Relaxed surfaces of HfGe (Pnma)

Miller indices refer to the conventional cell with roughly a = 14.0 Å, b = 3.9 Å, c = 5.3 Å. A slab's termination, or an adsorbate's site, needn't be the most stable one. Unless it was free, the lattice is the bulk crystal's, which may come from another functional.

A (410) slab (24 Ge and 24 Hf atoms), relaxed in r2SCAN:
48
Lattice="5.3337 0 0 0 20.9278 0 0 0 21.0069" pbc="T T F"
Ge 2.464 2.554 7.379
Ge 1.482 7.783 7.351
Ge 0.203 13.018 7.379
Ge 1.185 18.247 7.351
Hf 2.585 5.214 7.837
Hf 1.306 10.428 7.815
Hf 0.082 15.678 7.837
Hf 1.361 20.892 7.815
Ge 4.109 0.616 7.918
Ge 5.172 5.85 7.897
Ge 3.892 11.08 7.918
Ge 2.829 16.314 7.897
Hf 5.239 3.121 8.226
Hf 4.005 8.34 8.208
Hf 2.762 13.585 8.226
Hf 3.995 18.804 8.208
Ge 1.404 4.837 10.146
Ge 0.155 10.076 10.134
Ge 1.263 15.301 10.146
Ge 2.512 20.54 10.134
Hf 2.587 2.32 10.238
Hf 1.343 7.56 10.225
Hf 0.08 12.784 10.238
Hf 1.324 18.024 10.225
Hf 5.254 0.165 10.769
Hf 3.991 5.389 10.782
Hf 2.747 10.629 10.769
Hf 4.01 15.853 10.782
Ge 5.179 2.874 10.873
Ge 3.93 8.113 10.861
Ge 2.822 13.337 10.873
Ge 4.071 18.577 10.861
Hf 1.328 4.61 12.799
Hf 0.095 9.828 12.781
Hf 1.338 15.073 12.799
Hf 2.572 20.292 12.781
Ge 1.442 1.869 13.089
Ge 0.162 7.099 13.11
Ge 1.225 12.333 13.089
Ge 2.505 17.563 13.11
Hf 4.028 2.521 13.192
Hf 2.749 7.735 13.17
Hf 3.973 12.985 13.192
Hf 5.252 18.199 13.17
Ge 2.87 10.396 13.628
Ge 5.131 20.859 13.628
Ge 3.852 5.166 13.656
Ge 4.149 15.63 13.656

A (410) slab with H added as an adsorbate (24 Ge, 1 H and 24 Hf atoms), relaxed in r2SCAN with the first 24 atoms held:
49
Lattice="5.3337 0 0 0 20.9278 0 0 0 21.0069" pbc="T T F"
Ge 2.464 2.554 6.129
Ge 1.482 7.783 6.101
Ge 0.203 13.018 6.129
Ge 1.185 18.247 6.101
Hf 2.585 5.214 6.587
Ge 5.172 5.85 6.647
Hf 1.306 10.428 6.565
Hf 0.082 15.678 6.587
Ge 2.829 16.314 6.647
Hf 1.361 20.892 6.565
Ge 4.109 0.616 6.668
Ge 3.892 11.08 6.668
Hf 5.239 3.121 6.976
Hf 4.005 8.34 6.958
Hf 2.762 13.585 6.976
Hf 3.995 18.804 6.958
Ge 1.404 4.837 8.896
Ge 0.155 10.076 8.884
Ge 1.263 15.301 8.896
Ge 2.512 20.54 8.884
Hf 2.587 2.32 8.988
Hf 1.343 7.56 8.975
Hf 0.08 12.784 8.988
Hf 1.324 18.024 8.975
Hf 5.236 0.148 9.502
Hf 4 5.381 9.526
Hf 2.752 10.626 9.529
Hf 4.01 15.845 9.532
Ge 5.172 2.866 9.627
Ge 3.938 8.107 9.592
Ge 2.822 13.333 9.624
Ge 4.06 18.56 9.609
Hf 0.124 9.844 11.528
Hf 1.339 15.075 11.546
Hf 2.537 20.277 11.523
Hf 1.439 4.584 11.6
Ge 1.347 1.803 11.697
Ge 0.3 7.143 11.843
Ge 1.243 12.343 11.842
Hf 3.956 2.559 11.947
Hf 2.865 7.754 11.941
Hf 3.989 12.988 11.942
Ge 2.493 17.559 11.873
Hf 5.239 18.198 11.921
Ge 4.06 5.281 12.41
Ge 2.903 10.409 12.392
Ge 4.152 15.629 12.408
Ge 5.076 20.853 12.383
H 2.571 3.593 12.881

A (410) slab with H added as an adsorbate (24 Ge, 1 H and 24 Hf atoms), relaxed in r2SCAN with the first 24 atoms held:
49
Lattice="5.3337 0 0 0 20.9278 0 0 0 21.0069" pbc="T T F"
Ge 2.464 2.554 6.129
Ge 1.482 7.783 6.101
Ge 0.203 13.018 6.129
Ge 1.185 18.247 6.101
Hf 2.585 5.214 6.587
Ge 5.172 5.85 6.647
Hf 1.306 10.428 6.565
Hf 0.082 15.678 6.587
Ge 2.829 16.314 6.647
Hf 1.361 20.892 6.565
Ge 4.109 0.616 6.668
Ge 3.892 11.08 6.668
Hf 5.239 3.121 6.976
Hf 4.005 8.34 6.958
Hf 2.762 13.585 6.976
Hf 3.995 18.804 6.958
Ge 1.404 4.837 8.896
Ge 0.155 10.076 8.884
Ge 1.263 15.301 8.896
Ge 2.512 20.54 8.884
Hf 2.587 2.32 8.988
Hf 1.343 7.56 8.975
Hf 0.08 12.784 8.988
Hf 1.324 18.024 8.975
Hf 5.262 0.162 9.5
Hf 3.983 5.383 9.521
Hf 2.745 10.627 9.523
Hf 4.012 15.851 9.537
Ge 3.929 8.11 9.609
Ge 2.823 13.335 9.623
Ge 4.067 18.57 9.61
Ge 5.173 2.873 9.683
Hf 1.309 4.661 11.549
Hf 0.086 9.855 11.53
Hf 1.35 15.085 11.548
Hf 2.567 20.305 11.517
Ge 1.419 1.876 11.796
Ge 1.227 12.35 11.841
Ge 0.138 7.131 11.881
Hf 2.727 7.767 11.912
Hf 3.977 12.996 11.944
Ge 2.522 17.571 11.865
Hf 5.269 18.208 11.913
Hf 4 2.527 12.148
Ge 5.152 20.863 12.336
Ge 3.85 5.223 12.384
Ge 2.859 10.416 12.384
Ge 4.163 15.636 12.405
H 4.135 2.47 13.99

A (410) slab with N added as an adsorbate (24 Ge, 24 Hf and 1 N atoms), relaxed in r2SCAN with the first 24 atoms held:
49
Lattice="5.3337 0 0 0 20.9278 0 0 0 21.0069" pbc="T T F"
Ge 2.464 2.554 6.129
Ge 1.482 7.783 6.101
Ge 0.203 13.018 6.129
Ge 1.185 18.247 6.101
Hf 2.585 5.214 6.587
Ge 5.172 5.85 6.647
Hf 1.306 10.428 6.565
Hf 0.082 15.678 6.587
Ge 2.829 16.314 6.647
Hf 1.361 20.892 6.565
Ge 4.109 0.616 6.668
Ge 3.892 11.08 6.668
Hf 5.239 3.121 6.976
Hf 4.005 8.34 6.958
Hf 2.762 13.585 6.976
Hf 3.995 18.804 6.958
Ge 1.404 4.837 8.896
Ge 0.155 10.076 8.884
Ge 1.263 15.301 8.896
Ge 2.512 20.54 8.884
Hf 2.587 2.32 8.988
Hf 1.343 7.56 8.975
Hf 0.08 12.784 8.988
Hf 1.324 18.024 8.975
Hf 5.252 0.173 9.529
Hf 3.987 5.384 9.537
Hf 2.745 10.614 9.514
Hf 4.004 15.848 9.485
Ge 5.179 2.878 9.623
Ge 3.931 8.098 9.612
Ge 4.076 18.579 9.61
Ge 2.838 13.328 9.652
Hf 1.319 4.632 11.548
Hf 0.085 9.804 11.517
Hf 2.594 20.368 11.526
Ge 1.211 12.255 11.686
Hf 1.52 15.061 11.661
Ge 1.441 1.913 11.841
Ge 2.528 17.668 11.772
Hf 4.025 2.552 11.944
Ge 0.149 7.102 11.873
Hf 2.732 7.745 11.921
Hf 5.285 18.306 11.933
Hf 3.952 13.053 12.049
Ge 3.835 5.182 12.413
Ge 2.873 10.408 12.389
Ge 5.139 20.925 12.41
Ge 4.369 15.811 12.492
N 3.01 14.579 12.999
